Relaxed structures: IrPd on amorphous HfO2

The learned potential PET-MAD made the oxide and the electrode by melting and quenching. DFT then relaxed the atoms toward forces of 0.1 eV/Å.

A periodic stack of oxide and electrode (Hf42Ir42O84Pd42), relaxed in r2SCAN:
210
Lattice="10.5 0 0 0 10.5 0 0 0 27.0361" pbc="T T T"
O 8.592 2.813 0.202
Hf 3.699 5.486 0.226
Hf 5.192 10.349 0.334
O 6.723 8.946 0.887
O 0.919 1.964 0.998
Hf 6.662 6.806 1.055
O 10.448 7.525 1.198
O 8.732 0.503 1.625
O 0.307 4.449 1.593
O 3.126 4.064 1.698
O 5.24 5.541 1.655
O 1.584 9.789 1.748
O 2.838 6.642 1.786
O 4.276 9.259 1.777
Hf 10.066 9.399 2.021
O 5.798 0.88 2.066
O 8.323 6.263 2.277
Hf 1.625 3.083 2.554
Hf 10.276 6.045 2.619
Hf 2.848 8.433 2.845
O 6.293 7.488 2.993
Hf 6.552 9.47 2.965
O 8.563 8.717 3.203
Hf 8.81 1.669 3.325
Hf 3.939 5.253 3.26
O 2.629 1.536 3.465
O 5.107 3.521 3.542
Hf 4.64 1.538 3.558
O 0.881 7.528 3.618
O 10.241 0.113 3.723
O 0.005 2.788 3.776
O 7.763 3.21 4.146
O 2.083 4.572 4.058
O 7.551 0.441 4.245
O 3.905 7.157 4.159
O 4.961 10.121 4.196
Hf 7.872 6.992 4.318
O 9.4 5.481 4.413
O 2.144 9.485 4.646
Hf 1.163 0.812 5.045
O 6.952 8.724 5.205
O 6.395 5.959 5.299
Hf 6.13 3.792 5.369
O 5.378 1.8 5.501
Hf 9.39 3.685 5.522
O 4.228 4.829 5.464
O 9.598 1.568 5.649
O 9.446 7.922 5.569
Hf 0.995 8.053 5.602
Hf 8.83 9.92 5.59
O 2.122 2.346 5.974
Hf 2.31 4.351 6.129
Hf 4.58 6.897 6.083
Hf 5.792 10.26 6.08
O 2.414 6.66 6.274
O 0.359 9.902 6.382
O 0.377 4.546 6.527
O 7.752 3.894 6.644
O 4.499 8.829 6.596
O 7.59 10.396 7.045
Pd 3.63 1.95 7.545
Pd 6.342 2.647 8.08
Pd 4.571 4.647 8.147
Pd 7.284 5.432 8.258
Pd 7.125 8.301 8.334
Pd 0.705 1.905 8.373
Pd 1.798 7.094 8.363
Pd 0.623 4.602 8.681
Pd 0.35 9.384 8.707
Pd 4.721 9.677 8.674
Pd 9.546 6.977 8.754
Pd 8.755 2.829 9.207
Ir 4.924 7.037 9.26
Pd 7.221 0.485 9.461
Pd 2.388 0.342 9.643
Ir 2.792 3.157 9.683
Ir 4.766 1.638 9.877
Ir 3.123 5.532 10.076
Pd 9.875 0.704 10.408
Ir 8.581 8.814 10.418
Pd 6.412 3.933 10.455
Ir 9.057 5.089 10.518
Ir 7.041 6.66 10.503
Pd 2.912 8.21 10.523
Ir 0.808 6.351 10.743
Pd 0.569 3.03 10.966
Ir 5.994 9.047 11.032
Ir 0.446 8.939 11.326
Ir 3.97 10.44 11.706
Ir 7.898 0.203 12.021
Ir 8.564 2.757 11.964
Ir 1.503 0.616 12.135
Ir 3.39 2.453 12.055
Pd 4.927 5.683 12.089
Pd 5.96 1.981 12.222
Ir 9.334 7.208 12.389
Pd 2.363 4.869 12.502
Ir 7.55 5.057 12.649
Ir 10.17 4.734 12.812
Ir 4.122 8.155 12.915
Ir 1.587 7.425 13.065
Pd 6.716 7.585 13.07
Ir 1.186 2.71 13.62
Pd 5.868 10.203 13.656
Ir 9.421 1.209 13.888
Ir 4.748 3.711 13.882
Ir 8.478 9.191 14.032
Ir 0.545 9.623 13.955
Pd 3.259 0.713 14.175
Ir 7.307 3.007 14.304
Pd 3.688 6.096 14.667
Ir 8.96 6.087 14.731
Ir 6.317 5.703 14.818
Pd 1.228 5.249 14.933
Ir 2.752 8.682 15.026
Ir 9.685 3.541 15.135
Ir 5.319 8.11 15.372
Ir 5.367 1.786 15.525
Ir 2.956 3.004 15.632
Pd 1.049 1.154 15.723
Pd 0.32 7.723 15.852
Ir 6.887 10.088 16.092
Ir 9.519 10.086 16.15
Ir 5.072 4.197 16.536
Ir 4.211 10.218 16.5
Pd 8.117 1.881 16.584
Ir 7.723 4.595 16.579
Pd 8.061 7.776 16.56
Ir 10.091 5.463 17.058
Ir 2.764 5.058 17.17
Ir 3.429 7.511 17.152
Ir 0.924 3.378 17.302
Pd 1.648 9.561 17.383
Pd 5.856 6.499 17.554
Pd 2.806 1.598 17.946
Pd 5.622 1.557 18.043
Pd 10.486 1.083 18.237
Pd 5.679 9.078 18.328
Pd 8.177 10.163 18.344
Pd 1.229 6.894 18.429
Pd 9.101 3.451 18.61
Pd 6.322 4.121 18.843
Pd 8.286 6.106 18.791
Pd 3.954 5.808 19.232
O 5.568 1.506 20.171
Hf 4.172 2.906 20.153
O 8.346 10.196 20.415
O 5.762 8.815 20.562
O 0.133 5.015 20.738
O 7.663 6.539 20.819
O 2.885 4.387 20.868
Hf 1.111 3.342 21.046
O 4.87 6.404 21.04
Hf 6.502 0.048 21.122
O 2.786 1.816 21.177
Hf 10.123 10.349 21.228
O 10.278 1.845 21.45
O 1.554 9.711 21.539
O 5.26 3.772 21.787
Hf 9.206 5.806 21.827
O 9.882 8.213 21.928
Hf 6.278 7.467 21.953
Hf 3.942 5.366 22.441
O 7.306 1.393 22.518
O 8.582 3.947 22.458
Hf 3.038 0.283 22.611
O 4.983 0.257 22.652
Hf 1.288 8.008 22.729
O 2.177 6.221 22.844
O 7.055 9.266 22.898
Hf 6.751 3.233 22.971
O 0.944 3.418 23.041
O 9.69 0.107 23.169
O 7.893 6.822 23.399
O 3.003 8.87 23.454
Hf 9.758 2.197 23.578
O 10.305 6.079 23.558
O 4.916 6.88 23.574
Hf 8.875 8.68 23.888
O 3.367 4.193 24.02
Hf 6.44 0.399 24.297
O 2.603 1.221 24.252
Hf 1.362 4.955 24.421
O 0.447 8.555 24.397
O 5.472 2.302 24.45
O 6.973 4.496 24.528
O 8.004 2.068 24.737
O 9.839 3.889 24.893
Hf 8.664 5.7 25.043
Hf 3.95 7.964 25.082
O 8.035 9.977 25.195
Hf 3.605 2.633 25.314
O 5.122 9.632 25.386
O 10.498 1.512 25.65
O 2.492 6.464 25.669
O 9.02 7.586 25.659
O 1.964 3.694 26.059
Hf 6.803 3.371 26.188
O 0.127 5.656 26.176
Hf 0.557 7.685 26.303
O 2.325 8.973 26.253
O 6.571 1.161 26.526
O 4.839 3.844 26.545
Hf 8.733 0.79 26.575
O 4.978 6.974 26.596
Hf 0.014 3.478 26.824
O 7.538 5.334 26.784
Hf 1.627 0.264 26.921
O 3.526 1.081 26.873
O 10.232 9.765 26.967

A periodic stack of oxide and electrode (Hf42Ir42O84Pd42), relaxed in r2SCAN:
210
Lattice="10.5 0 0 0 10.5 0 0 0 26.75" pbc="T T T"
Hf 7.626 0.381 0.341
O 0.651 5.652 0.288
O 6.445 9.316 0.3
O 9.23 9.146 0.72
O 6.666 2.17 0.785
Hf 2.295 7.15 0.8
O 3.488 8.889 0.877
O 4.212 3.115 1.388
O 2.213 1.005 1.52
O 6.692 6.989 1.521
O 8.965 3.787 1.644
O 3.919 6.408 1.74
Hf 5.24 8.338 1.796
Hf 0.195 1.286 1.891
O 8.554 1.016 2.053
Hf 10.424 5.011 2.129
Hf 4.17 1.203 2.177
O 6.24 4.633 2.378
O 1.011 7.189 2.36
O 5.672 10.26 2.395
O 8.964 6.442 2.458
Hf 9.703 8.373 2.543
O 0.665 3.056 2.658
Hf 7.497 3.062 2.748
Hf 4.191 4.592 2.824
O 0.428 10.095 2.914
O 2.177 5.062 3.224
O 7.942 8.88 3.232
Hf 7.082 6.304 3.484
O 3.362 0.172 3.746
O 5.772 1.886 3.653
O 5.467 7.841 3.774
Hf 7.21 0.11 3.953
O 3.345 2.793 3.952
O 7.887 4.513 4.204
O 10.439 5.099 4.206
O 8.342 1.796 4.434
Hf 1.427 3.449 4.54
O 0.087 8.201 4.525
O 5.13 5.261 4.56
Hf 1.394 6.486 4.678
Hf 1.603 9.881 4.651
O 0.946 1.401 4.846
O 2.712 8.058 4.765
Hf 4.358 1.395 5.237
O 8.106 6.953 5.257
O 5.727 10.318 5.302
Hf 4.545 8.624 5.427
O 8.443 10.046 5.571
O 2.177 4.932 5.778
Hf 8.953 5.061 5.828
Hf 9.683 1.226 5.893
O 10.086 3.302 5.931
O 3.232 10.292 6.118
Hf 9.32 8.343 6.243
O 0.358 9.923 6.332
O 4.593 3.074 6.362
O 10.45 6.511 6.371
Hf 5.239 5.082 6.524
O 5.012 7.114 6.591
O 7.155 4.807 6.823
Pd 2.793 3.819 7.594
Pd 2.003 9.416 7.766
Pd 5.735 2.155 7.964
Pd 10.137 3.084 8.057
Pd 5.648 8.568 8.13
Pd 0.487 5.871 8.35
Pd 9.548 0.422 8.688
Pd 8.134 5.424 8.69
Pd 1.765 1.22 9.01
Ir 8.498 8.492 9.005
Ir 6.987 0.007 9.108
Ir 4.416 0.158 9.232
Ir 7.876 2.494 9.402
Ir 3.887 5.571 9.467
Ir 3.353 8.138 9.485
Ir 3.815 2.797 9.734
Ir 0.574 8.513 9.674
Ir 1.522 3.937 9.808
Ir 6.053 4.25 10.033
Pd 6.135 6.907 10.159
Ir 10.101 2.361 10.5
Ir 9.523 6.586 10.472
Ir 1.637 6.401 10.63
Ir 5.848 1.635 10.873
Ir 0.477 10.473 11.125
Pd 5.801 9.39 11.214
Pd 3.156 10.029 11.383
Pd 8.278 0.291 11.531
Ir 2.137 1.984 11.527
Ir 8.072 8.15 11.82
Pd 3.088 4.476 11.872
Pd 10.492 4.487 11.944
Ir 7.596 5.537 11.875
Pd 3.823 7.178 11.906
Ir 8.044 2.983 11.977
Pd 5.579 3.886 12.54
Ir 1.426 8.297 12.462
Ir 4.051 1.742 13.11
Pd 10.226 1.675 13.081
Pd 6.071 7.307 13.23
Ir 9.811 9.414 13.193
Ir 6.568 1.351 13.386
Ir 1.602 5.944 13.539
Pd 9.454 6.525 13.453
Pd 1.922 0.153 13.745
Pd 4.827 9.786 13.81
Pd 2.147 3.287 14.07
Pd 4.161 5.487 14.11
Ir 7.559 4.434 14.257
Pd 7.455 9.487 14.386
Ir 3.075 7.96 14.5
Pd 10.104 3.891 14.558
Ir 8.502 1.765 15.016
Ir 0.576 7.914 14.99
Ir 5.201 3.164 15.058
Ir 7.677 7 15.328
Ir 3.548 1.214 15.646
Pd 0.712 1.643 15.747
Ir 5.333 7.97 15.824
Ir 9.7 10 15.791
Ir 6.169 0.856 15.941
Ir 1.131 5.486 15.972
Ir 5.874 5.419 16.081
Ir 1.95 9.732 16.274
Ir 3.447 6.331 16.528
Pd 3.013 3.643 16.622
Pd 9.021 5.111 16.574
Ir 7.156 3.199 16.696
Ir 9.365 7.769 17.003
Ir 4.45 9.88 17.129
Pd 7.232 9.315 17.253
Pd 8.811 1.315 17.52
Ir 1.346 7.575 17.491
Pd 0.41 3.523 17.628
Pd 2.195 1.301 18.037
Pd 4.942 1.938 18.009
Pd 7.317 6.455 18.205
Pd 0.013 9.831 18.332
Pd 5.073 4.651 18.357
Pd 4.823 7.518 18.407
Pd 2.31 5.483 18.691
Pd 10.142 6.021 18.836
Pd 8.203 3.975 19.01
Pd 2.727 9.192 18.986
O 8.628 1.714 19.551
O 1.568 1.938 20.061
O 5.133 1.991 20.299
Hf 7 1.004 20.516
Hf 3.299 1.123 20.589
Hf 6.295 5.704 20.561
O 4.572 7.148 20.639
O 6.429 9.675 20.625
O 4.593 4.626 20.733
O 1.707 5.239 20.739
O 0.259 10.128 20.671
Hf 10.25 1.735 20.938
O 9.688 3.727 20.996
O 3.619 9.843 21.346
Hf 10.471 5.333 21.732
Hf 3.209 6.071 21.693
O 9.51 7.163 21.701
O 6.751 7.197 21.83
Hf 5.2 8.708 21.818
O 8.61 0.728 21.865
O 6.89 4.298 21.975
Hf 10.497 8.903 22.131
Hf 5.126 3.176 22.187
O 3.329 2.194 22.342
O 1.652 7.686 22.254
O 6.281 1.455 22.406
O 0.582 1.988 22.799
O 3.815 4.663 23.082
Hf 8.058 7.134 23.317
O 3.945 7.255 23.309
O 8.733 9.05 23.323
O 1.191 4.937 23.369
O 9.09 5.309 23.376
Hf 7.552 0.374 23.603
O 6.076 9.286 23.618
Hf 2.253 3.175 23.869
Hf 7.6 4.009 24.005
O 0.61 9.734 23.993
O 8.553 2.248 24.098
O 5.744 3.239 24.232
O 6.566 5.895 24.214
Hf 2.151 7.999 24.26
O 0.195 7.189 24.545
Hf 10.446 1.444 24.657
O 2.084 1.407 24.921
Hf 4.471 5.614 24.864
O 3.322 9.514 24.878
O 0.458 3.324 25.165
Hf 10.404 5.23 25.195
O 8.793 0.118 25.332
O 6.338 0.774 25.312
O 3.462 3.746 25.395
O 8.264 7.509 25.416
Hf 5.212 9.465 25.461
O 2.764 6.529 25.571
Hf 9.826 8.817 25.57
O 8.463 4.793 25.766
O 5.338 7.392 25.866
Hf 5.13 2.703 26.249
O 5.642 4.758 26.355
Hf 7.007 6.241 26.444
O 1.28 8.682 26.359
Hf 2.303 0.099 26.451
O 0.273 0.834 26.671
O 4.259 0.803 26.745

A periodic stack of oxide and electrode (Hf42Ir42O84Pd42), relaxed in r2SCAN:
210
Lattice="10.5 0 0 0 10.5 0 0 0 26.698" pbc="T T T"
O 6.53 0.628 0.044
Hf 2.964 9.808 0.026
O 1.244 0.345 0.112
Hf 1.35 3.979 0.446
O 7.953 2.708 0.706
Hf 6.165 9.29 0.858
O 7.208 5.236 1.142
O 9.753 5.933 1.148
O 4.912 2.56 1.327
O 10.413 2.85 1.282
O 1.965 5.851 1.345
Hf 10.346 0.609 1.515
O 7.55 7.779 1.524
O 4.539 6.021 1.614
O 4.167 10.428 1.602
O 2.31 8.669 1.732
O 10.046 9.038 1.734
Hf 6.664 1.627 1.854
O 2.611 3.509 2.016
Hf 8.796 4.114 1.994
Hf 0.641 7.36 2.006
O 7.509 10.277 2.133
O 1.576 0.851 2.587
Hf 6.31 6.464 2.603
O 5.343 8.358 2.55
Hf 3.584 1.831 2.858
Hf 3.317 5.155 3.103
O 8.128 2.367 3.159
Hf 3.583 8.907 3.297
Hf 8.507 9.029 3.329
O 5.522 1.187 3.508
O 7.372 4.879 3.533
O 10.038 4.598 3.568
O 2.528 7.086 3.58
O 9.823 0.213 3.658
O 10.175 7.375 3.809
O 4.415 3.499 4.049
O 7.584 7.421 4.08
O 3.422 0.2 4.229
O 5.026 6.003 4.231
Hf 1.235 0.485 4.56
O 2.11 2.396 4.572
O 2.099 4.991 4.761
Hf 8.806 5.913 4.76
O 7.511 10.204 4.82
Hf 8.48 1.499 4.95
O 1.59 9.051 4.919
Hf 6.331 4.066 5.178
Hf 5.385 0.284 5.324
O 4.865 8.725 5.276
Hf 0.431 3.791 5.36
Hf 1.468 7.061 5.365
O 8.655 3.701 5.472
O 10.414 1.733 5.618
O 6.615 2.082 5.658
Hf 3.387 3.219 6.023
O 7.115 5.795 6.033
O 10.428 5.816 5.975
Hf 5.03 6.865 6.139
O 4.172 1.473 6.392
O 4.823 4.604 6.436
O 3.052 6.96 6.593
O 1.682 3.572 6.923
Pd 9.826 0.762 7.516
Pd 8.205 4.164 7.494
Pd 6.926 1.533 7.751
Pd 6.934 6.926 8.018
Pd 9.903 8.275 8.146
Pd 0.581 4.066 8.607
Ir 2.2 7.123 8.597
Pd 1.516 9.862 8.617
Ir 7.127 9.559 8.819
Pd 4.57 5.901 9.054
Ir 8.951 2.582 9.354
Pd 4.652 0.498 9.457
Pd 5.844 3.419 9.514
Pd 0.964 1.659 9.759
Ir 8.506 5.059 9.76
Ir 9.278 10.288 9.781
Ir 0.247 6.429 9.907
Ir 5.651 8.098 10.013
Ir 3.223 8.68 10.158
Ir 7.098 1.103 10.288
Ir 2.454 5.049 10.301
Pd 8.405 7.697 10.256
Ir 3.217 2.712 10.498
Ir 6.455 5.736 10.878
Pd 0.569 8.831 10.997
Ir 0.021 4.133 11.115
Ir 2.647 0.397 11.422
Pd 9.496 1.577 11.657
Ir 5.132 1.715 11.808
Ir 4.698 4.256 11.811
Pd 7.706 3.553 11.864
Pd 3.969 6.788 11.997
Pd 4.875 9.582 12.117
Pd 8.988 5.998 12.293
Ir 1.337 6.25 12.259
Pd 8.587 9.313 12.368
Ir 6.484 7.613 12.48
Pd 1.479 2.619 12.582
Ir 0.509 0.097 13.05
Pd 2.356 8.701 13.013
Pd 7.387 0.992 13.081
Pd 10.394 7.89 13.713
Pd 2.994 4.614 13.788
Ir 5.911 3.101 13.853
Pd 0.228 4.664 14.01
Pd 5.603 5.658 14.067
Ir 2.625 0.799 14.157
Ir 9.735 2.193 14.168
Ir 5.102 0.675 14.277
Ir 8.107 4.33 14.399
Ir 8.074 7.014 14.436
Pd 4.299 8.027 14.544
Ir 6.714 9.208 14.592
Pd 9.161 10.23 14.871
Pd 1.873 6.723 15.051
Ir 3.931 2.719 15.411
Ir 1.131 9.552 15.425
Ir 1.317 2.67 15.553
Pd 7.209 1.447 15.77
Pd 4.016 5.627 16.25
Ir 6.104 7.256 16.3
Pd 6.371 4.032 16.371
Ir 9.137 3.144 16.482
Ir 8.776 5.813 16.494
Ir 5.009 9.722 16.511
Ir 8.315 8.456 16.586
Ir 2.7 0.715 16.78
Ir 0.584 4.885 16.752
Ir 0.22 7.544 16.954
Ir 2.812 8.546 17.007
Ir 9.202 0.393 17.381
Pd 2.798 3.506 17.608
Pd 5.111 1.808 17.679
Ir 0.809 9.857 18.008
Ir 6.889 10.184 18.018
Pd 0.576 2.16 18.122
Pd 2.375 6.155 18.183
Ir 7.71 2.167 18.383
Pd 7.313 6.122 18.519
Pd 4.847 7.483 18.493
Pd 4.961 4.623 18.553
Pd 9.321 4.261 18.799
Pd 4.115 10.164 18.945
Pd 8.981 8.388 18.984
O 1.124 9.716 20.135
O 1.286 6.191 20.161
Hf 4.973 1.884 20.448
O 1.439 2.572 20.437
O 4.328 3.703 20.439
O 3.945 7.405 20.425
O 7.061 2.315 20.463
O 6.875 6.027 20.609
O 9.726 4.421 20.914
Hf 0.895 7.883 21.043
Hf 1.213 4.428 21.115
O 3.542 0.477 21.228
Hf 7.796 4.23 21.239
Hf 4.708 5.632 21.151
O 9.412 8.09 21.156
Hf 1.016 0.876 21.279
O 6.627 9.573 21.338
Hf 4.45 9.021 21.487
Hf 7.516 7.761 21.588
O 9.588 0.879 21.668
Hf 7.629 1.016 22.143
O 2.98 5.17 22.152
O 2.447 8.658 22.252
O 5.534 1.46 22.398
O 5.895 4.601 22.446
O 5.446 7.299 22.438
O 7.881 2.943 22.916
O 8.338 5.6 22.85
O 0.566 7.02 22.989
O 1.783 1.339 23.117
O 0.821 4.266 23.115
Hf 3.836 0.945 23.543
O 7.578 8.252 23.525
O 4.78 9.561 23.504
O 3.838 3.017 23.994
O 7.8 0.377 24.058
Hf 6.944 4.549 24.107
Hf 2.643 4.654 24.091
Hf 10.025 5.59 24.096
Hf 1.752 8.24 24.143
O 0.12 9.67 24.117
Hf 5.671 7.95 24.383
O 3.383 6.711 24.489
O 2.535 10.018 24.673
Hf 0.794 1.084 24.921
O 9.813 2.324 24.924
Hf 8.819 9.246 24.858
O 6.287 6.142 25.198
O 6.295 3.016 25.272
O 9.52 7.325 25.277
O 8.604 4.841 25.379
O 1.088 5.242 25.451
O 4.147 0.905 25.628
Hf 8.012 1.794 25.586
O 2.003 2.637 25.827
O 7.133 8.501 25.922
Hf 4.449 2.789 26.052
O 3.549 4.651 26.105
O 1.899 7.986 26.176
O 9.223 0.208 26.345
O 4.592 8.36 26.355
Hf 8.062 6.528 26.545
Hf 3.372 6.598 26.648

A periodic stack of oxide and electrode (Hf42Ir42O84Pd42), relaxed in r2SCAN:
210
Lattice="10.5 0 0 0 10.5 0 0 0 26.5827" pbc="T T T"
O 10.023 0.099 0.233
O 5.308 0.417 0.29
Hf 3.35 7.066 0.395
Hf 7.578 7.143 0.466
Hf 3.638 1.785 0.582
O 1.615 1.382 0.711
O 9.034 2.707 0.937
O 4.381 5.448 0.924
O 9.268 5.903 0.943
O 7.787 10.473 0.923
Hf 7.089 1.842 1.276
O 6.896 5.056 1.289
O 1.567 6.248 1.288
O 3.305 9 1.27
O 5.315 2.8 1.42
O 5.75 7.6 1.505
Hf 5.396 9.595 1.815
O 0.901 9.4 1.951
O 2.821 3.433 2.112
Hf 8.802 4.38 2.178
Hf 9.428 9.837 2.16
O 8.176 8.196 2.293
O 3.839 0.822 2.431
Hf 5.573 5.701 2.777
Hf 1.956 5.135 2.917
O 6.431 0.342 3.016
O 7.616 2.865 3.054
O 0.089 4.003 3.059
O 3.623 6.371 3.233
Hf 2.476 9.882 3.153
O 9.672 0.838 3.495
O 7.76 5.58 3.489
Hf 3.712 2.518 3.67
O 4.471 9.265 3.654
O 5.185 4.026 3.905
O 2.019 1.147 4.071
O 9.784 8.779 4.143
Hf 7.965 7.463 4.213
O 5.915 7.073 4.321
Hf 0.493 2.43 4.487
O 1.294 6.064 4.583
O 2.34 3.626 4.715
O 2.194 8.61 4.706
Hf 6.725 2.969 4.835
Hf 4.059 7.595 5.01
Hf 5.856 10.377 4.991
O 4.977 1.753 5.165
O 7.44 9.153 5.245
Hf 9.149 10.481 5.375
O 7.454 1.188 5.497
Hf 0.496 7.7 5.546
O 9.137 6.689 5.664
O 0.117 3.984 5.95
O 10.307 1.437 5.97
O 7.635 4.185 6.025
O 3.638 5.981 6.088
O 4.775 9.123 6.159
Hf 1.964 4.904 6.397
O 10.269 9.259 6.655
Hf 9.183 5.013 6.833
O 0.838 6.413 7.131
Pd 4.933 1.723 7.769
Pd 8.611 9.424 8.029
Pd 4.454 6.289 8.053
Pd 6.499 7.924 8.102
Pd 4.266 9.64 8.163
Pd 2.233 7.89 8.302
Pd 0.6 10.14 8.426
Pd 3.262 3.79 8.479
Pd 6.001 4.144 8.52
Ir 2.47 1.386 8.9
Ir 0.554 3.106 8.984
Pd 9.013 6.732 9.002
Ir 8.989 1.429 9.316
Ir 8.654 3.986 9.306
Pd 6.695 10.3 9.488
Ir 6.696 6.195 10.031
Pd 2.942 5.806 10.211
Ir 4.743 7.862 10.18
Ir 4.554 1.194 10.288
Ir 6.796 2.374 10.251
Ir 2.734 9.667 10.308
Pd 0.824 7.515 10.4
Pd 9.277 9.163 10.56
Ir 0.612 0.865 10.671
Pd 0.176 5.033 10.835
Ir 2.062 3.178 10.956
Pd 4.631 3.702 11.192
Ir 6.908 8.371 11.495
Pd 9.541 2.769 11.617
Ir 7.37 4.394 11.679
Ir 8.706 6.559 11.728
Pd 7.918 0.513 11.817
Ir 4.789 9.731 12.015
Pd 5.136 6.123 12.201
Ir 2.97 7.748 12.186
Ir 0.958 9.396 12.225
Pd 2.752 1.023 12.327
Ir 2.459 5.092 12.642
Ir 5.744 1.835 12.714
Ir 0.507 6.773 12.98
Ir 9.14 8.688 13.207
Ir 10.051 0.689 13.381
Pd 0.81 3.144 13.518
Pd 8.139 2.416 13.838
Pd 9.088 4.985 13.776
Pd 6.828 9.847 13.941
Pd 3.705 3.072 13.993
Pd 6.309 4.359 14.012
Pd 7.025 7.09 13.954
Ir 4.397 8.296 14.244
Ir 4.325 0.347 14.323
Ir 4.076 5.687 14.604
Pd 1.612 8.53 14.627
Ir 1.772 0.788 14.76
Ir 1.544 5.59 15.053
Ir 9.779 7.126 15.341
Ir 6.328 1.597 15.441
Ir 9.857 9.77 15.526
Ir 9.994 1.884 15.679
Ir 1.712 3.167 16.02
Ir 7.623 5.676 16.248
Ir 5.635 7.279 16.242
Pd 5.254 3.968 16.316
Pd 10.019 4.503 16.269
Pd 3.77 1.801 16.419
Ir 3.004 7.165 16.411
Ir 3.139 9.709 16.376
Ir 5.742 9.88 16.478
Ir 7.816 3.187 16.73
Ir 7.972 8.389 16.716
Ir 8.192 0.574 16.995
Pd 1.183 0.66 17.39
Pd 0.746 8.37 17.43
Pd 1.686 5.334 17.795
Ir 4.36 5.71 17.91
Pd 9.477 6.479 18.009
Ir 6.065 1.688 18.103
Pd 9.975 2.523 18.305
Pd 4.358 8.326 18.378
Pd 3.633 3.279 18.518
Pd 3.664 0.404 18.642
Pd 6.848 6.957 18.629
Pd 6.519 4.36 18.693
Pd 6.818 9.643 18.866
O 0.859 8.815 19.593
O 1.045 2.32 19.962
Hf 1.172 0.24 20.164
O 6.025 1.744 20.184
Hf 8.065 1.692 20.172
O 1.869 5.644 20.232
O 8.167 3.631 20.338
O 3.817 7.927 20.408
Hf 0.353 7.043 20.497
Hf 4.066 5.92 20.623
O 9.661 0.402 20.729
O 3.619 3.829 20.735
O 6.058 5.567 20.726
O 3.444 0.35 20.791
O 8.759 7.301 20.901
O 6.329 9.419 20.981
Hf 1.483 3.789 21.229
Hf 4.545 2.124 21.537
O 10.13 5.185 21.505
Hf 7.995 5.299 21.453
Hf 4.357 9.249 21.789
O 1.071 7.724 22.125
Hf 7.67 8.532 22.134
O 1.232 0.3 22.17
O 8.025 1.523 22.238
O 0.141 2.8 22.616
O 2.842 2.6 22.69
O 3.936 6.668 22.694
Hf 9.887 0.843 22.82
O 5.718 2.96 22.83
O 7.242 6.716 22.872
O 1.765 4.98 23.008
O 4.507 0.579 23.155
O 8.239 4.241 23.26
O 5.788 8.727 23.292
O 3.006 9.126 23.394
O 8.849 9.551 23.422
Hf 10.21 4.575 23.619
Hf 2.45 0.8 23.726
Hf 2.107 7.246 23.699
Hf 7.247 2.421 23.92
Hf 5.606 6.75 24.094
O 0.053 6.498 24.223
Hf 3.003 4.045 24.36
O 4.863 4.925 24.457
O 6.826 0.504 24.635
O 0.744 0.113 24.688
O 9.17 1.606 24.706
O 1.717 2.543 24.933
Hf 5.163 9.908 24.919
O 2.439 5.745 25.399
O 4.389 7.831 25.393
Hf 8.478 9.914 25.485
O 3.24 0.211 25.602
O 10.401 4.276 25.64
O 6.785 6.005 25.579
O 4.132 3.013 25.724
O 1.643 8.008 25.799
O 6.833 8.718 25.789
O 6.957 2.858 25.927
Hf 0.036 2.183 26.146
Hf 0.24 6.376 26.216
O 9.296 8.073 26.227
Hf 5.656 4.345 26.33
Hf 1.475 9.904 26.508
